Relaxed surfaces of N2TaTi (P63/mmc)

Miller indices refer to the conventional cell with roughly a = 3.0 Å, c = 10.4 Å. A slab's termination, or an adsorbate's site, needn't be the most stable one. Unless it was free, the lattice is the bulk crystal's, which may come from another functional.

A (10-10) slab (16 N, 8 Ta and 8 Ti atoms), relaxed in r2SCAN:
32
Lattice="2.9836 0 0 0 10.4468 0 0 0 26.0968" pbc="T T F"
Ta 1.492 2.612 7.706
N 0 1.241 8.343
N 0 3.982 8.343
Ti 1.492 0.07 9.306
Ti 1.492 5.154 9.306
N 0 6.453 9.975
N 0 9.217 9.975
Ta 0 2.612 10.148
Ta 1.492 7.835 10.755
N 1.492 1.255 10.948
N 1.492 3.968 10.948
Ti 0 5.241 11.797
Ti 0 10.429 11.797
N 1.492 6.502 12.565
N 1.492 9.168 12.565
Ta 1.492 2.612 12.717
Ta 0 7.835 13.38
N 0 1.279 13.532
N 0 3.945 13.532
Ti 1.492 0.017 14.299
Ti 1.492 5.206 14.299
N 0 6.478 15.149
N 0 9.192 15.149
Ta 0 2.612 15.342
Ta 1.492 7.835 15.948
N 1.492 1.229 16.122
N 1.492 3.994 16.122
Ti 0 5.293 16.79
Ti 0 10.377 16.79
N 1.492 6.465 17.754
N 1.492 9.206 17.754
Ta 0 7.835 18.391

A (10-11) slab (40 N, 20 Ta and 20 Ti atoms, net moment 1.9 μB), relaxed in r2SCAN:
80
Lattice="5.9672 0 0 1.4918 10.7616 0 0 0 27.4415" pbc="T T F"
Ti 5.971 5.16 7.695
Ta 1.489 2.264 7.867
Ta 4.474 2.261 7.865
N 2.982 0.748 8.161
N 5.967 0.763 8.152
N 1.416 6.11 8.588
N 4.553 6.108 8.59
N 2.983 3.365 8.846
N 5.966 3.428 8.84
Ti 2.992 10.175 8.85
Ti 5.963 10.191 8.835
N 1.502 8.768 9.221
N 4.467 8.766 9.211
Ta 2.985 7.166 9.625
Ta 5.968 7.278 9.708
Ti 1.516 4.453 9.831
Ti 4.449 4.453 9.826
Ta 2.983 1.662 10.272
Ta 5.967 1.723 10.25
N 1.476 0.171 10.723
N 4.491 0.169 10.718
N 2.985 5.462 11.035
N 5.967 5.437 11.061
Ti 1.495 9.48 11.244
Ti 4.473 9.495 11.243
N 1.483 2.816 11.363
N 4.483 2.815 11.362
N 2.986 8.069 11.708
N 5.967 8.063 11.739
Ta 1.496 6.559 12.2
Ta 4.474 6.563 12.196
Ti 2.985 3.839 12.402
Ti 5.965 3.823 12.457
Ta 1.492 1.082 12.742
Ta 4.475 1.085 12.744
N 1.493 10.34 13.231
N 4.474 10.341 13.236
N 1.494 4.828 13.569
N 4.473 4.825 13.576
Ti 2.986 8.9 13.746
Ti 5.964 8.901 13.695
N 2.986 2.214 13.865
N 5.965 2.211 13.872
N 1.49 7.46 14.211
N 4.477 7.46 14.205
Ta 2.984 5.955 14.698
Ta 5.967 5.957 14.7
Ti 1.494 3.216 14.984
Ti 4.474 3.2 15.039
Ta 2.985 0.476 15.245
Ta 5.963 0.48 15.242
N 2.984 9.738 15.702
N 5.965 9.731 15.733
N 2.976 4.224 16.079
N 5.976 4.223 16.078
Ti 1.489 8.321 16.197
Ti 4.478 8.306 16.198
N 1.492 1.602 16.38
N 4.474 1.577 16.407
N 2.968 6.87 16.724
N 5.983 6.868 16.718
Ta 1.492 5.316 17.191
Ta 4.476 5.377 17.169
Ti 3.01 2.587 17.616
Ti 5.943 2.586 17.61
Ta 2.983 10.522 17.734
Ta 5.966 10.635 17.817
N 1.482 9.033 18.22
N 4.484 9.034 18.231
N 1.493 3.611 18.602
N 4.476 3.674 18.596
Ti 2.988 7.61 18.606
Ti 5.959 7.626 18.592
N 2.906 0.931 18.852
N 6.043 0.929 18.853
N 1.492 6.276 19.289
N 4.477 6.291 19.28
Ta 2.985 4.778 19.576
Ta 5.97 4.775 19.575
Ti 1.488 1.879 19.746

A (20-21) slab (36 N, 18 Ta and 18 Ti atoms, net moment 1.6 μB), relaxed in r2SCAN with the first 30 atoms held:
72
Lattice="2.9836 0 0 1.4918 21.0527 0 0 0 28.1967" pbc="T T F"
Ta 1.492 17.615 11.772
N 1.492 5.693 12.033
N 2.984 0.403 12.247
Ti 2.984 14.917 12.306
N 1.492 8.379 12.365
N 2.984 3.089 12.579
Ta 1.492 12.22 12.84
Ti 2.984 20.101 12.947
Ta 2.984 6.93 13.054
N 1.492 16.061 13.315
N 2.984 10.771 13.529
Ti 1.492 4.233 13.588
N 1.492 18.747 13.647
N 2.984 13.457 13.861
Ta 2.984 1.535 14.122
Ti 1.492 9.416 14.229
Ta 2.984 17.298 14.336
N 2.984 5.376 14.597
N 1.492 0.086 14.811
N 2.984 8.062 14.929
Ti 1.492 14.6 14.87
N 1.492 2.772 15.143
Ta 2.984 11.903 15.404
Ti 1.492 19.784 15.511
Ta 1.492 6.613 15.618
N 2.984 15.743 15.879
N 1.492 10.454 16.093
Ti 2.984 3.915 16.152
N 2.984 18.43 16.212
N 1.492 13.14 16.425
N 2.984 3.705 7.725
Ta 1.492 12.836 7.931
N 2.984 11.388 8.393
Ti 1.492 4.619 8.496
N 2.984 14.126 8.742
Ta 2.984 2.185 9.132
Ti 1.492 10.089 9.206
N 2.984 5.974 9.494
N 1.492 0.691 9.629
N 2.984 8.706 9.744
Ti 1.492 15.183 9.854
N 1.492 3.399 10.098
Ta 2.984 12.53 10.332
Ta 1.492 7.258 10.407
Ti 1.492 20.47 10.476
N 2.984 16.365 10.741
Ti 2.984 4.583 11.032
N 1.492 11.073 10.97
N 2.984 19.106 11.078
N 1.492 13.78 11.305
Ta 1.492 1.851 11.604
Ti 2.984 9.704 11.642
Ta 1.492 1.214 16.768
Ta 1.492 16.975 16.844
Ti 2.984 9.148 16.863
N 1.492 5.055 17.159
N 1.492 20.8 17.415
N 1.492 7.765 17.492
Ti 2.984 14.225 17.574
N 2.984 2.479 17.76
Ta 1.492 11.479 17.918
Ti 2.984 19.441 17.962
Ta 2.984 6.319 18.127
N 1.492 15.411 18.491
Ti 1.492 3.672 18.623
N 2.984 10.188 18.821
N 1.492 18.148 18.779
Ti 1.492 8.797 19.259
Ta 2.984 16.7 19.266
N 2.984 4.729 19.725
N 2.984 7.463 20.065
Ta 1.492 6.012 20.53

A (10-12) slab (20 N, 10 Ta and 10 Ti atoms), relaxed in r2SCAN:
40
Lattice="2.9836 0 0 0 11.6551 0 0 0 26.824" pbc="T T F"
N 0 2.667 7.642
Ta 0 0.813 8.534
N 1.492 10.901 8.521
Ti 1.492 3.43 8.568
N 1.492 7.897 8.844
Ti 0 9.356 8.87
Ta 0 6.36 9.283
N 1.492 1.684 9.8
N 0 4.302 10.055
Ta 1.492 11.329 10.751
N 0 9.729 10.873
Ti 0 2.462 11.039
Ti 1.492 8.189 11.013
N 0 6.687 11.349
Ta 1.492 5.081 11.485
N 0 0.534 12.093
N 1.492 3.126 12.423
Ta 0 10.173 13.03
N 1.492 8.59 13.189
Ti 1.492 1.245 13.412
Ti 0 7.072 13.412
N 1.492 5.554 13.635
Ta 0 3.972 13.794
N 1.492 11.019 14.401
N 0 1.955 14.73
Ta 1.492 9.064 15.339
N 0 7.458 15.475
Ti 0 0.028 15.785
Ti 1.492 5.956 15.811
N 0 4.415 15.951
Ta 1.492 2.816 16.073
N 0 9.842 16.769
N 1.492 0.806 17.024
Ta 0 7.785 17.541
Ti 0 4.789 17.954
N 1.492 6.248 17.98
Ta 0 1.677 18.29
N 1.492 3.243 18.303
Ti 1.492 10.714 18.256
N 0 11.478 19.182
